Relaxed crystal structures

FeBe3 (Pm-3m), relaxed in OFR2:
{"group": "Pm-3m", "cell": {"a": 3.222}, "sites": [["Fe", "1a", 0, 0, 0], ["Be", "3c", 0, 0.5, 0.5]]}
